Relaxed point defects in BaGe2O5 (Cmce)

Each is one defect in a periodic cell, named by the atoms that it adds and removes. Nearby atoms may have rearranged, and its site needn't be the most stable one. Unless it was free, the lattice is the bulk crystal's, which may come from another functional.

As in place of one Ge atom (AsBa12Ge23O60, atomic moments summing to 0.9 μB), loosely relaxed in HSE06:
96
Lattice="-8.319 -4.937 0 8.319 -4.937 0 0 0 14.3591" pbc="T T T"
Ba 0.002 -8.256 1.134
Ba -2.772 -3.327 1.155
Ba 2.774 -3.327 1.155
O -4.12 -5.834 1.349
O 4.123 -5.833 1.348
O -1.429 -5.831 1.357
O 1.432 -5.833 1.358
O -1.344 -0.901 1.356
O 1.346 -0.901 1.355
O -2.772 -8.21 1.453
O 2.774 -8.21 1.453
O 0.001 -3.278 1.452
Ge -5.546 -4.976 2.027
Ge 0.001 -4.979 2.03
Ge 5.548 -4.976 2.027
Ge -2.772 -6.631 2.612
Ge 2.775 -6.631 2.612
Ge 0.002 -1.698 2.613
O -2.773 -4.979 3.419
O 2.776 -4.979 3.419
O 0.001 -0.041 3.414
O -4.156 -7.362 3.598
O -1.387 -7.364 3.595
O 1.391 -7.364 3.598
O 4.161 -7.362 3.595
O -1.382 -2.427 3.6
O 1.387 -2.427 3.598
O -5.545 -4.983 3.766
O 0.002 -4.982 3.769
O 5.548 -4.983 3.766
Ge 0.001 -6.636 4.568
Ge -2.772 -1.697 4.573
Ge 2.774 -1.697 4.573
Ge -2.772 -4.976 5.156
Ge 2.774 -4.977 5.156
Ge 0.001 -0.041 5.152
O 0.001 -8.213 5.736
O -2.772 -3.276 5.74
O 2.774 -3.276 5.74
O -4.198 -5.832 5.838
O -1.345 -5.833 5.836
O 1.348 -5.832 5.838
O 4.2 -5.833 5.837
O -1.426 -0.892 5.838
O 1.428 -0.893 5.836
Ba -5.542 -3.33 5.991
Ba 0.001 -3.319 5.998
Ba 5.544 -3.33 5.991
Ba -5.542 -6.563 8.333
Ba 5.545 -6.563 8.332
Ba 0 -6.542 8.289
O -1.434 -8.987 8.507
O 1.435 -8.989 8.505
O -4.19 -4.058 8.522
O -1.342 -4.059 8.523
O 1.343 -4.057 8.524
O 4.191 -4.06 8.52
O -2.769 -6.611 8.622
O 2.77 -6.611 8.622
O 0.001 -1.675 8.604
Ge 0.001 -9.845 9.15
Ge -2.763 -4.912 9.213
Ge 2.764 -4.911 9.213
Ge -2.8 -8.205 9.762
Ge 2.8 -8.205 9.763
Ge 0 -3.247 9.792
O -5.554 -4.899 10.598
O 0 -4.882 10.621
O 5.553 -4.899 10.597
O -1.365 -7.46 10.726
O 1.361 -7.46 10.722
O -1.397 -2.502 10.746
O -4.174 -2.525 10.77
O 1.394 -2.502 10.751
O 4.171 -2.525 10.765
O -0.001 -9.806 10.906
O -2.766 -4.901 10.949
O 2.765 -4.901 10.949
As -0.001 -8.174 11.686
Ge -2.769 -3.24 11.759
Ge 2.77 -3.24 11.759
Ge -5.486 -4.924 12.343
Ge 5.488 -4.925 12.342
Ge 0.001 -4.82 12.367
O -2.818 -1.684 12.908
O 2.82 -1.684 12.908
O 0.001 -6.459 13.019
O -4.072 -4.055 13.013
O 4.074 -4.054 13.011
O -1.433 -3.966 13.017
O 1.436 -3.968 13.019
O -6.878 -4.11 13.076
O 6.881 -4.111 13.074
Ba -2.728 -6.568 13.225
Ba 2.73 -6.569 13.225
Ba 0.001 -1.561 13.214

As in place of one Ge atom (AsBa12Ge23O60, charge -1), relaxed in HSE06:
96
Lattice="-8.319 -4.937 0 8.319 -4.937 0 0 0 14.3591" pbc="T T T"
Ba -0.007 -8.254 1.029
Ba -2.783 -3.323 1.114
Ba 2.768 -3.323 1.114
O -4.134 -5.831 1.353
O -1.453 -5.837 1.385
O 1.438 -5.837 1.386
O 4.119 -5.831 1.354
O -1.349 -0.917 1.365
O 1.334 -0.917 1.365
O -2.781 -8.206 1.466
O 2.767 -8.206 1.467
O -0.007 -3.289 1.457
Ge -5.563 -4.975 2.024
Ge -0.008 -4.988 2.03
Ge 5.548 -4.975 2.024
Ge -2.782 -6.63 2.62
Ge 2.766 -6.63 2.621
Ge -0.008 -1.701 2.612
O -2.792 -4.977 3.428
O 2.775 -4.977 3.429
O -0.009 -0.04 3.412
O -4.168 -7.364 3.605
O -1.406 -7.366 3.619
O 1.39 -7.367 3.619
O 4.151 -7.364 3.606
O -1.386 -2.434 3.61
O 1.369 -2.434 3.611
O -5.561 -4.986 3.765
O -0.009 -4.989 3.772
O 5.544 -4.986 3.765
Ge -0.008 -6.64 4.571
Ge -2.777 -1.698 4.572
Ge 2.761 -1.699 4.572
Ge -0.008 -0.041 5.147
Ge -2.782 -4.979 5.163
Ge 2.767 -4.979 5.164
O -0.008 -8.217 5.743
O -2.779 -3.278 5.749
O 2.763 -3.278 5.749
O -4.212 -5.833 5.839
O -1.354 -5.831 5.844
O 1.339 -5.831 5.845
O 4.197 -5.832 5.839
O -1.431 -0.897 5.834
O 1.416 -0.897 5.834
Ba -5.552 -3.332 5.997
Ba -0.008 -3.328 6.014
Ba 5.536 -3.331 5.997
Ba -0.007 -6.562 8.302
Ba 5.542 -6.584 8.348
Ba 2.762 -1.647 8.349
O -6.886 -4.099 8.466
O -4.197 -4.083 8.507
O -1.341 -4.095 8.53
O 1.326 -4.094 8.531
O 4.181 -4.083 8.505
O 6.872 -4.097 8.467
O -2.807 -6.622 8.566
O 2.793 -6.621 8.566
O -0.008 -1.707 8.579
Ge 8.312 -4.936 9.124
Ge -2.773 -4.944 9.205
Ge 2.758 -4.943 9.205
Ge -5.515 -3.288 9.739
Ge 5.499 -3.289 9.738
Ge -0.008 -3.269 9.803
O -1.397 -7.455 10.619
O 1.38 -7.453 10.616
O -5.552 -4.901 10.608
O 5.535 -4.902 10.606
O -0.008 -4.871 10.692
O -4.17 -2.534 10.729
O -1.412 -2.493 10.715
O 1.394 -2.493 10.718
O 4.152 -2.534 10.724
O -0.008 -9.799 10.873
O -2.762 -4.906 10.939
O 2.746 -4.905 10.939
As -0.009 -8.137 11.63
Ge -2.776 -3.231 11.75
Ge 2.762 -3.231 11.75
Ge -5.449 -4.934 12.361
Ge 5.436 -4.936 12.359
Ge -0.006 -4.74 12.448
O -5.448 -6.634 12.891
O 5.433 -6.635 12.891
O -4.028 -4.06 13
O 4.015 -4.06 12.998
O -1.453 -3.864 13.02
O 1.442 -3.865 13.022
Ba -2.687 -6.59 13.184
Ba 2.673 -6.591 13.184
O -6.767 -4.176 13.205
O 6.757 -4.177 13.199
Ba -0.006 -1.48 13.175
O -0.006 -6.245 13.284

N in place of one Ge atom (Ba12Ge23NO60, charge +1), loosely relaxed in r2SCAN:
96
Lattice="-8.319 -4.937 0 8.319 -4.937 0 0 0 14.3591" pbc="T T T"
Ba -0.001 -8.212 1.042
Ba -2.783 -3.301 1.049
Ba 2.783 -3.302 1.051
O -4.151 -5.795 1.309
O -1.43 -5.783 1.301
O 1.429 -5.784 1.302
O 4.15 -5.794 1.308
O -2.752 -8.185 1.383
O 2.753 -8.185 1.383
O -0.001 -3.256 1.48
O -1.266 -0.814 1.51
O 1.265 -0.812 1.51
Ge -0.001 -4.975 2.045
Ge -5.536 -4.916 2.049
Ge 5.535 -4.916 2.048
Ge -2.726 -6.592 2.547
Ge 2.726 -6.592 2.546
Ge 0 -1.764 2.64
O -2.819 -4.942 3.38
O 2.821 -4.943 3.38
O -4.1 -7.416 3.474
O 1.374 -7.35 3.53
O 4.101 -7.416 3.472
O -1.372 -7.348 3.53
O -1.36 -2.394 3.709
O 1.364 -2.396 3.702
O -5.572 -5 3.795
O 0.002 -4.975 3.784
O 5.577 -5 3.793
O 0.007 -0.104 4.136
Ge -2.927 -1.76 4.47
Ge 2.927 -1.76 4.471
Ge 0.001 -6.645 4.588
Ge -2.851 -4.907 5.133
Ge 2.852 -4.907 5.133
N 0.004 -0.486 5.303
O -2.843 -3.188 5.716
O 2.838 -3.189 5.715
O -4.282 -5.82 5.797
O 4.285 -5.816 5.796
O -1.446 -5.693 5.848
O 1.449 -5.696 5.848
O 0.001 -7.861 5.889
O 1.083 -0.758 5.908
O -1.075 -0.748 5.908
Ba -2.583 -8.247 6
Ba 2.585 -8.248 6.001
Ba 0 -3.417 6.089
Ba 0 -6.578 8.296
Ba -5.525 -6.591 8.36
Ba 5.524 -6.59 8.361
O -6.883 -4.086 8.506
O -4.199 -4.08 8.5
O -1.349 -4.058 8.515
O 1.348 -4.058 8.515
O 4.199 -4.081 8.499
O 6.883 -4.085 8.507
O -2.773 -6.638 8.602
O 2.773 -6.638 8.602
O -0.001 -1.705 8.61
Ge 0 -9.871 9.185
Ge -2.769 -4.935 9.193
Ge 2.769 -4.935 9.193
Ge -2.774 -8.215 9.761
Ge 2.773 -8.215 9.761
Ge -0.001 -3.267 9.779
O -5.538 -4.93 10.585
O 0 -4.921 10.589
O 5.538 -4.93 10.585
O -4.154 -2.53 10.748
O 4.152 -2.53 10.746
O -1.399 -7.472 10.764
O 1.398 -7.472 10.761
O -1.381 -2.52 10.773
O 1.379 -2.52 10.774
O 0 -9.86 10.932
O -2.767 -4.924 10.939
O 2.766 -4.924 10.939
Ge 0 -8.198 11.724
Ge -2.772 -3.264 11.737
Ge 2.771 -3.263 11.737
Ge -5.543 -4.917 12.325
Ge -0.001 -4.919 12.33
Ge 5.543 -4.917 12.326
O 0 -6.628 12.915
O -2.772 -1.683 12.926
O 2.771 -1.683 12.926
O -1.344 -9.009 13.019
O 1.343 -9.008 13.018
O -4.116 -4.052 13.01
O -1.426 -4.056 13.023
O 1.424 -4.056 13.023
O 4.115 -4.052 13.01
Ba -2.77 -6.563 13.141
Ba 2.769 -6.563 13.141
Ba -0.001 -1.631 13.14

N in place of one Ge atom (Ba12Ge23NO60, charge -1), loosely relaxed in r2SCAN:
96
Lattice="-8.319 -4.937 0 8.319 -4.937 0 0 0 14.3591" pbc="T T T"
Ba -0.021 -8.216 1.143
Ba -2.801 -3.315 1.119
Ba 2.758 -3.292 1.182
O -4.162 -5.796 1.3
O -1.452 -5.808 1.3
O 1.417 -5.798 1.285
O 4.127 -5.824 1.279
O -2.791 -8.181 1.41
O 2.741 -8.199 1.397
O -0.012 -3.261 1.401
O -1.294 -0.809 1.418
O 1.249 -0.808 1.464
Ge -0.02 -4.97 2.001
Ge 5.515 -4.944 2.002
Ge -5.555 -4.945 2.058
Ge -2.794 -6.601 2.61
Ge 2.72 -6.627 2.568
Ge -0.027 -1.772 2.641
O 2.815 -4.979 3.366
O -2.81 -4.927 3.371
O 4.097 -7.397 3.522
O -4.2 -7.345 3.531
O 1.322 -7.347 3.515
O -1.472 -2.498 3.491
O -1.401 -7.316 3.572
O 1.375 -2.443 3.59
O 5.545 -4.997 3.74
O 0.012 -4.938 3.735
O -5.586 -4.985 3.783
O -0.091 -0.204 3.941
Ge -2.846 -1.755 4.491
Ge 0.003 -6.563 4.621
Ge 2.789 -1.702 4.655
Ge 2.907 -4.978 5.122
Ge -2.768 -4.881 5.13
N -0.242 -0.225 5.189
O 2.964 -3.321 5.725
O -2.786 -3.188 5.722
O -1.275 -0.939 5.651
O 4.325 -5.855 5.808
O -4.096 -5.831 5.824
O 1.46 -5.718 5.811
O -1.328 -5.619 5.832
O -0.031 -7.776 5.918
Ba -5.848 -3.494 5.932
Ba -2.587 -8.232 5.96
Ba 0.123 -3.279 6.019
O 1.666 -1.147 5.978
Ba 0.008 -6.529 8.245
Ba -5.511 -6.561 8.271
Ba 5.521 -6.572 8.267
O -1.435 -8.999 8.518
O 1.427 -8.973 8.542
O 4.208 -4.052 8.537
O -4.197 -4.047 8.527
O -1.35 -4.023 8.541
O 1.353 -4.033 8.538
O -2.758 -6.61 8.631
O 2.774 -6.603 8.631
O -0.013 -1.672 8.628
Ge -0.001 -9.842 9.204
Ge -2.77 -4.906 9.215
Ge 2.776 -4.904 9.221
Ge -2.767 -8.19 9.78
Ge 2.775 -8.185 9.778
Ge 0.002 -3.235 9.793
O -5.535 -4.904 10.601
O 0.006 -4.895 10.606
O 5.552 -4.911 10.6
O -1.383 -7.45 10.775
O 1.414 -7.446 10.808
O -4.148 -2.504 10.764
O -1.369 -2.5 10.807
O 1.385 -2.499 10.792
O 4.184 -2.515 10.807
O 0.007 -9.836 10.955
O -2.763 -4.9 10.963
O 2.775 -4.897 10.968
Ge 0.002 -8.175 11.75
Ge -2.773 -3.236 11.756
Ge 2.773 -3.235 11.764
Ge -5.554 -4.894 12.341
Ge -0.004 -4.893 12.346
Ge 5.537 -4.895 12.341
O -0.008 -6.602 12.935
O -2.774 -1.661 12.941
O 2.763 -1.659 12.946
O -1.352 -8.979 13.036
O 1.334 -8.987 13.046
O -4.126 -4.03 13.025
O -1.434 -4.04 13.043
O 1.421 -4.034 13.042
O 4.111 -4.042 13.044
Ba -2.785 -6.548 13.198
Ba 2.767 -6.544 13.195
Ba -0.005 -1.608 13.205

N in place of one Ge atom (Ba12Ge23NO60, charge -3), loosely relaxed in r2SCAN:
96
Lattice="-8.319 -4.937 0 8.319 -4.937 0 0 0 14.3591" pbc="T T T"
O 4.075 -5.819 1.248
Ba -2.762 -3.3 1.191
Ba 2.758 -3.3 1.195
Ba -0.003 -8.313 1.257
O -1.424 -5.857 1.256
O 1.419 -5.859 1.255
O -4.081 -5.818 1.253
O -1.397 -0.839 1.276
O 1.39 -0.84 1.285
O -2.776 -8.203 1.385
O 2.77 -8.205 1.385
O -0.001 -3.301 1.392
Ge -5.496 -4.977 1.983
Ge -0.002 -5.017 1.962
Ge 5.491 -4.977 1.976
Ge -2.765 -6.636 2.571
Ge 2.759 -6.637 2.568
Ge -0.002 -1.82 2.689
O -2.779 -4.967 3.335
O 2.774 -4.969 3.333
O -4.179 -7.38 3.466
O 4.173 -7.384 3.461
O -1.366 -7.317 3.554
O 1.364 -7.319 3.553
O -1.457 -2.5 3.596
O 1.45 -2.494 3.604
O -5.538 -5.023 3.717
O 5.525 -5.024 3.71
O 0 -4.945 3.689
O -0.025 -0.108 3.775
Ge -2.866 -1.737 4.637
Ge 2.863 -1.734 4.649
Ge 0.002 -6.524 4.66
N -0.015 -0.475 4.948
Ge -2.762 -4.946 5.097
Ge 2.766 -4.948 5.095
O -2.99 -3.323 5.731
O 2.991 -3.327 5.731
O -4.01 -5.985 5.776
O 4.016 -5.987 5.773
O -1.298 -5.598 5.818
O 1.302 -5.598 5.816
O 0.001 -7.788 5.915
Ba -5.834 -3.482 5.877
Ba 5.834 -3.48 5.871
O -6.488 -6.015 5.984
O 6.501 -6.011 5.96
Ba 0.004 -3.038 5.954
Ba -5.479 -6.593 8.224
Ba 5.478 -6.589 8.212
Ba 0 -6.494 8.159
O -1.431 -8.98 8.55
O 1.428 -8.978 8.553
O -4.211 -4.064 8.554
O 4.21 -4.064 8.555
O -1.355 -4.021 8.56
O 1.353 -4.024 8.559
O -0.003 -1.671 8.643
O -2.749 -6.608 8.654
O 2.749 -6.608 8.653
Ge -0.001 -9.843 9.211
Ge -2.77 -4.906 9.23
Ge 2.769 -4.907 9.231
Ge -2.76 -8.198 9.788
Ge 2.76 -8.197 9.788
Ge 0 -3.236 9.796
O -5.547 -4.915 10.618
O 0.001 -4.897 10.614
O 5.55 -4.916 10.617
O -1.396 -7.453 10.808
O 1.401 -7.453 10.815
O -4.179 -2.521 10.805
O -1.372 -2.506 10.819
O 1.376 -2.506 10.815
O 4.183 -2.522 10.81
O 0.001 -9.84 10.964
O -2.769 -4.902 10.98
O 2.771 -4.902 10.98
Ge -0.001 -8.181 11.766
Ge -2.775 -3.236 11.769
Ge 2.775 -3.237 11.769
Ge -5.549 -4.9 12.358
Ge -0.001 -4.897 12.354
Ge 5.546 -4.901 12.357
O -0.002 -6.603 12.94
O -2.778 -1.67 12.943
O 2.776 -1.67 12.943
O -1.342 -8.985 13.047
O 1.338 -8.987 13.049
O -4.12 -4.046 13.049
O 4.117 -4.047 13.05
O -1.428 -4.043 13.052
O 1.425 -4.041 13.051
Ba -2.766 -6.558 13.228
Ba 2.763 -6.558 13.227
Ba -0.002 -1.605 13.269

N in place of one Ge atom (Ba12Ge23NO60, charge -2, atomic moments summing to 0.8 μB), loosely relaxed in r2SCAN:
96
Lattice="-8.319 -4.937 0 8.319 -4.937 0 0 0 14.3591" pbc="T T T"
Ba -2.799 -3.325 1.138
Ba 2.755 -3.306 1.213
Ba -0.028 -8.268 1.268
O -4.151 -5.806 1.285
O -1.448 -5.83 1.305
O 1.403 -5.831 1.283
O 4.092 -5.842 1.26
O -1.348 -0.859 1.301
O -2.785 -8.192 1.408
O 2.728 -8.22 1.403
O 0.004 -3.277 1.398
O 1.276 -0.862 1.415
Ge -5.556 -4.976 2.043
Ge -0.019 -4.983 2.002
Ge 5.512 -4.978 1.956
Ge -2.793 -6.612 2.618
Ge 2.718 -6.64 2.577
Ge -0.025 -1.78 2.659
O 2.757 -4.982 3.355
O -2.83 -4.933 3.364
O -1.52 -2.53 3.418
O 4.088 -7.405 3.527
O -4.222 -7.341 3.501
O 1.313 -7.334 3.544
O -1.406 -7.289 3.613
O 1.374 -2.455 3.62
O -0.293 -0.175 3.622
O 5.417 -4.999 3.688
O -0.014 -4.925 3.733
O -5.62 -4.995 3.767
Ge -2.832 -1.743 4.486
Ge 0.021 -6.52 4.673
Ge 2.801 -1.694 4.678
N 7.936 -5.062 4.944
Ge 2.906 -4.962 5.109
Ge -2.741 -4.877 5.122
O -1.349 -0.981 5.532
O 3.006 -3.316 5.727
O -2.802 -3.193 5.716
O -4.044 -5.856 5.801
O 4.284 -5.876 5.803
O 1.447 -5.657 5.813
Ba -2.513 -8.298 5.909
O -1.296 -5.574 5.851
Ba -5.862 -3.507 5.907
O 0.008 -7.709 5.994
Ba 0.123 -3.187 5.996
O 1.742 -1.129 6.025
Ba 5.527 -6.573 8.208
Ba 0.02 -6.502 8.246
Ba -5.477 -6.566 8.251
O -1.425 -9.003 8.523
O 4.224 -4.054 8.547
O -4.185 -4.045 8.53
O 1.367 -4.025 8.549
O 1.44 -8.964 8.554
O -2.741 -6.605 8.644
O 2.786 -6.599 8.641
O -1.343 -4.009 8.557
O -0.004 -1.667 8.634
Ge 0.014 -9.838 9.208
Ge -2.76 -4.901 9.223
Ge 2.788 -4.899 9.228
Ge -2.751 -8.192 9.784
Ge 2.785 -8.184 9.784
Ge 0.014 -3.227 9.8
O -5.519 -4.905 10.606
O 0.02 -4.888 10.614
O 5.568 -4.915 10.601
O -1.362 -7.452 10.774
O 1.434 -7.45 10.83
O -4.132 -2.505 10.76
O -1.35 -2.499 10.828
O 1.403 -2.496 10.795
O 4.207 -2.522 10.826
O 0.023 -9.837 10.959
O -2.748 -4.9 10.972
O 2.789 -4.898 10.976
Ge 0.013 -8.179 11.764
Ge -2.763 -3.234 11.761
Ge 2.784 -3.235 11.772
Ge -5.55 -4.897 12.346
Ge 5.544 -4.898 12.342
Ge 0.001 -4.892 12.354
O -0.003 -6.6 12.939
O -2.776 -1.665 12.939
O 2.775 -1.661 12.949
O -1.347 -8.977 13.035
O -4.122 -4.031 13.027
O 1.429 -4.035 13.046
O 1.338 -8.995 13.057
O 4.118 -4.05 13.054
O -1.429 -4.045 13.055
Ba -2.771 -6.556 13.226
Ba 2.762 -6.554 13.221
Ba -0.001 -1.608 13.24

N in place of one Ge atom (Ba12Ge23NO60, atomic moments summing to 0.8 μB), loosely relaxed in r2SCAN:
96
Lattice="-8.319 -4.937 0 8.319 -4.937 0 0 0 14.3591" pbc="T T T"
Ba 0 -8.209 1.104
Ba -2.77 -3.296 1.109
Ba 2.769 -3.296 1.109
O -4.142 -5.801 1.31
O -1.431 -5.779 1.314
O 1.431 -5.78 1.313
O 4.142 -5.8 1.309
O -2.769 -8.179 1.396
O 2.769 -8.179 1.395
O 0 -3.239 1.465
O -1.277 -0.808 1.465
O 1.277 -0.807 1.464
Ge 0 -4.951 2.041
Ge -5.538 -4.924 2.036
Ge 5.537 -4.924 2.035
Ge -2.746 -6.594 2.571
Ge 2.745 -6.594 2.57
Ge 0 -1.719 2.684
O -2.823 -4.946 3.395
O 2.823 -4.947 3.394
O -4.111 -7.393 3.525
O 4.112 -7.392 3.522
O -1.371 -7.348 3.527
O 1.371 -7.349 3.527
O -1.412 -2.472 3.607
O 1.413 -2.472 3.605
O -5.568 -5 3.775
O 0.001 -4.975 3.781
O 5.568 -5 3.775
O 0 -0.193 3.957
Ge -2.855 -1.752 4.501
Ge 2.854 -1.751 4.502
Ge 0.001 -6.638 4.585
Ge -2.868 -4.918 5.149
Ge 2.868 -4.918 5.148
N 0.001 -0.47 5.222
O -2.847 -3.206 5.735
O 2.841 -3.207 5.734
O -4.303 -5.812 5.815
O 4.305 -5.808 5.815
O -1.454 -5.704 5.85
O 1.456 -5.709 5.847
O -1.13 -0.893 5.8
O 1.134 -0.893 5.798
O 0 -7.848 5.887
Ba -2.543 -8.298 5.957
Ba 2.544 -8.299 5.958
Ba 0 -3.398 6.046
Ba -5.532 -6.579 8.314
Ba 0.001 -6.567 8.269
Ba 5.533 -6.58 8.314
O -1.434 -9.011 8.516
O 1.434 -9.012 8.514
O -4.198 -4.069 8.512
O -1.349 -4.051 8.524
O 1.349 -4.051 8.525
O 4.199 -4.07 8.511
O -2.775 -6.627 8.612
O 2.776 -6.627 8.612
O 0.001 -1.695 8.621
Ge 0.001 -9.861 9.194
Ge -2.771 -4.926 9.205
Ge 2.772 -4.926 9.204
Ge -2.774 -8.204 9.768
Ge 2.774 -8.205 9.768
Ge 0 -3.257 9.785
O -5.54 -4.921 10.59
O 0 -4.912 10.597
O 5.54 -4.921 10.589
O -1.399 -7.463 10.773
O 1.397 -7.462 10.77
O -4.156 -2.522 10.759
O -1.382 -2.513 10.779
O 1.38 -2.514 10.782
O 4.154 -2.521 10.756
O 0 -9.851 10.943
O -2.767 -4.915 10.951
O 2.767 -4.915 10.951
Ge 0 -8.188 11.736
Ge -2.771 -3.252 11.748
Ge 2.772 -3.252 11.748
Ge -5.545 -4.906 12.331
Ge 0.001 -4.906 12.338
Ge 5.545 -4.906 12.331
O 0 -6.615 12.924
O -2.77 -1.671 12.932
O 2.771 -1.672 12.932
O -1.344 -8.994 13.028
O 1.344 -8.993 13.027
O -4.117 -4.045 13.02
O -1.426 -4.045 13.031
O 1.426 -4.046 13.031
O 4.118 -4.044 13.019
Ba -2.772 -6.556 13.175
Ba 2.773 -6.555 13.175
Ba 0.001 -1.616 13.191

N in place of one Ge atom (Ba12Ge23NO60, charge +1), loosely relaxed in HSE06:
96
Lattice="-8.319 -4.937 0 8.319 -4.937 0 0 0 14.3591" pbc="T T T"
Ba 0 -8.223 1.034
Ba -2.796 -3.314 1.046
Ba 2.795 -3.314 1.048
O -4.154 -5.802 1.32
O -1.428 -5.788 1.312
O 1.428 -5.79 1.313
O 4.154 -5.801 1.318
O -2.746 -8.196 1.396
O 2.747 -8.196 1.396
O -0.001 -3.266 1.487
O -1.266 -0.82 1.52
O 1.266 -0.818 1.519
Ge 0 -4.981 2.045
Ge -5.537 -4.926 2.05
Ge 5.537 -4.926 2.049
Ge -2.724 -6.595 2.551
Ge 2.724 -6.595 2.55
Ge 0 -1.774 2.638
O -2.819 -4.951 3.382
O 2.821 -4.952 3.381
O -4.098 -7.414 3.471
O 4.1 -7.414 3.468
O -1.369 -7.341 3.528
O 1.37 -7.342 3.529
O -1.359 -2.385 3.71
O 1.362 -2.388 3.703
O -5.573 -5.012 3.789
O 0.002 -4.982 3.777
O 5.576 -5.012 3.788
O 0.005 -0.097 4.148
Ge -2.932 -1.764 4.463
Ge 2.932 -1.764 4.464
Ge 0.001 -6.641 4.587
Ge -2.855 -4.908 5.128
Ge 2.856 -4.908 5.128
N 0.003 -0.49 5.308
O -2.853 -3.192 5.701
O 2.848 -3.193 5.7
O -4.283 -5.82 5.783
O 4.285 -5.818 5.782
O -1.453 -5.685 5.838
O 1.456 -5.688 5.837
O 0 -7.84 5.889
O 1.078 -0.754 5.913
O -1.071 -0.745 5.915
Ba -2.564 -8.246 5.988
Ba 2.565 -8.248 5.989
Ba 0.001 -3.438 6.082
Ba 0 -6.57 8.294
Ba -5.519 -6.585 8.387
Ba 5.519 -6.585 8.387
O -1.435 -9.019 8.52
O 1.434 -9.02 8.519
O -4.197 -4.078 8.515
O -1.35 -4.053 8.525
O 1.35 -4.053 8.525
O 4.196 -4.079 8.514
O -2.772 -6.631 8.614
O 2.772 -6.631 8.615
O 0 -1.699 8.622
Ge 0 -9.867 9.186
Ge -2.767 -4.93 9.194
Ge 2.767 -4.93 9.194
Ge -2.773 -8.213 9.767
Ge 2.772 -8.213 9.767
Ge 0 -3.267 9.782
O -5.539 -4.919 10.593
O 0 -4.912 10.594
O 5.538 -4.919 10.593
O 4.153 -2.535 10.748
O -1.398 -7.476 10.765
O 1.396 -7.476 10.763
O -4.155 -2.535 10.75
O -1.382 -2.527 10.773
O 1.38 -2.527 10.775
O 0 -9.85 10.928
O -2.767 -4.914 10.934
O 2.767 -4.914 10.934
Ge 0 -8.197 11.723
Ge -2.772 -3.263 11.735
Ge 2.772 -3.263 11.735
Ge -5.545 -4.914 12.328
Ge 0 -4.914 12.328
Ge 5.544 -4.913 12.328
O 0 -6.621 12.906
O -2.771 -1.678 12.916
O 2.77 -1.678 12.916
O -1.345 -9.005 13.009
O 1.344 -9.005 13.009
O -4.118 -4.052 13.001
O -1.425 -4.056 13.012
O 1.424 -4.056 13.013
O 4.117 -4.051 13
Ba -2.772 -6.561 13.12
Ba 2.772 -6.56 13.12
Ba 0 -1.623 13.113

N in place of one Ge atom (Ba12Ge23NO60, atomic moments summing to 0.8 μB), loosely relaxed in HSE06:
96
Lattice="-8.319 -4.937 0 8.319 -4.937 0 0 0 14.3591" pbc="T T T"
Ba 0 -8.215 1.104
Ba -2.776 -3.302 1.117
Ba 2.776 -3.301 1.117
O -4.144 -5.802 1.32
O -1.428 -5.78 1.326
O 1.428 -5.781 1.326
O 4.145 -5.801 1.319
O -2.763 -8.186 1.406
O 2.763 -8.186 1.406
O 0 -3.245 1.473
O -1.277 -0.807 1.475
O 1.277 -0.807 1.474
Ge 0 -4.952 2.043
Ge -5.539 -4.929 2.036
Ge 5.539 -4.929 2.036
Ge -2.744 -6.594 2.574
Ge 2.743 -6.595 2.573
Ge 0 -1.72 2.685
O -2.825 -4.955 3.4
O 2.825 -4.956 3.398
O -4.111 -7.389 3.516
O 4.111 -7.389 3.514
O -1.369 -7.339 3.526
O 1.369 -7.341 3.526
O -1.414 -2.466 3.604
O 1.415 -2.466 3.601
O -5.57 -5.012 3.77
O 0.001 -4.981 3.777
O 5.57 -5.012 3.77
O 0 -0.213 3.957
Ge -2.862 -1.757 4.495
Ge 2.861 -1.757 4.496
Ge 0.001 -6.633 4.585
Ge -2.873 -4.919 5.148
Ge 2.873 -4.918 5.146
N 0.002 -0.491 5.22
O -2.855 -3.209 5.722
O 2.849 -3.21 5.721
O -4.307 -5.812 5.803
O 4.307 -5.809 5.802
O -1.462 -5.698 5.84
O 1.464 -5.702 5.839
O -1.126 -0.908 5.798
O 1.13 -0.909 5.796
Ba -2.526 -8.302 5.938
Ba 2.527 -8.303 5.939
O 0 -7.83 5.885
Ba 0 -3.418 6.042
Ba -5.524 -6.579 8.333
Ba 0 -6.557 8.265
Ba 5.525 -6.579 8.333
O -1.433 -9.009 8.526
O 1.433 -9.01 8.525
O -4.196 -4.069 8.527
O 4.197 -4.069 8.526
O -1.35 -4.047 8.536
O 1.351 -4.046 8.537
O -2.772 -6.62 8.626
O 2.773 -6.62 8.626
O 0.001 -1.688 8.633
Ge 0.001 -9.857 9.195
Ge -2.768 -4.921 9.208
Ge 2.77 -4.921 9.208
Ge -2.773 -8.203 9.772
Ge 2.773 -8.203 9.772
Ge 0 -3.255 9.791
O -5.54 -4.912 10.596
O 0 -4.902 10.604
O 5.54 -4.912 10.596
O -1.398 -7.468 10.774
O 1.396 -7.467 10.771
O -4.157 -2.527 10.762
O -1.382 -2.518 10.783
O 1.38 -2.519 10.785
O 4.155 -2.527 10.759
O 0 -9.841 10.938
O -2.767 -4.905 10.948
O 2.768 -4.905 10.948
Ge 0 -8.187 11.734
Ge -2.772 -3.25 11.745
Ge 2.772 -3.25 11.745
Ge -5.545 -4.902 12.331
Ge 0 -4.901 12.339
Ge 5.546 -4.902 12.331
O 0 -6.608 12.914
O -2.771 -1.666 12.922
O 2.771 -1.666 12.922
O -1.345 -8.992 13.017
O 1.346 -8.991 13.016
O -4.12 -4.043 13.01
O -1.425 -4.044 13.022
O 1.425 -4.045 13.023
O 4.12 -4.042 13.009
Ba -2.773 -6.551 13.157
Ba 2.774 -6.551 13.157
Ba 0.001 -1.61 13.172
